Relaxed crystal structures

TlInS2 (P63/mmc), relaxed in r2SCANh:
{"group": "P6_3/mmc", "cell": {"a": 3.854, "c": 14.958}, "sites": [["Tl", "2c", "1/3", "2/3", 0.25], ["In", "2a", 0, 0, 0], ["S", "4f", "1/3", "2/3", 0.5958]]}

TlInS2 (R-3m), relaxed in r2SCANh:
{"group": "R-3m", "cell": {"a": 3.862, "c": 22.414}, "sites": [["Tl", "3a", 0, 0, 0], ["In", "3b", 0, 0, 0.5], ["S", "6c", 0, 0, 0.2305]]}

TlInS2 (I-42d), relaxed in r2SCANh:
{"group": "I-42d", "cell": {"a": 7.26, "c": 8.657}, "sites": [["In", "4a", 0, 0, 0], ["Tl", "4b", 0, 0, 0.5], ["S", "8d", 0.175, 0.25, 0.125]]}

TlInS2 (P3121), relaxed in r2SCANh:
{"group": "P3_121", "cell": {"a": 7.279, "c": 7.805}, "sites": [["In", "3a", 0.4579, 0, "1/3"], ["Tl", "3b", 0.3394, 0, "5/6"], ["S", "6c", 0.3911, 0.2842, 0.2385]]}

TlInS2 (Cmc21), relaxed in r2SCANh:
{"group": "Cmc2_1", "cell": {"a": 3.994, "b": 17.808, "c": 6.518}, "sites": [["Tl", "4a", 0, 0.6839, 0.219], ["In", "4a", 0, 0.0667, 0.7645], ["S", "4a", 0, 0.6416, 0.6707], ["S", "4a", 0, 0.0638, 0.1455]]}

TlInS2 (Cm), relaxed in r2SCANh:
{"group": "Cm", "cell": {"a": 17.455, "b": 4.004, "c": 6.529, "beta": 97.05}, "sites": [["Tl", "2a", 0.6861, 0, 0.2761], ["Tl", "2a", 0.3098, 0, 0.6815], ["In", "2a", 0.0665, 0, 0.7989], ["In", "2a", 0.9289, 0, 0.2551], ["S", "2a", 0.0629, 0, 0.1793], ["S", "2a", 0.9324, 0, 0.6364], ["S", "2a", 0.6436, 0, 0.7343], ["S", "2a", 0.3524, 0, 0.1339]]}
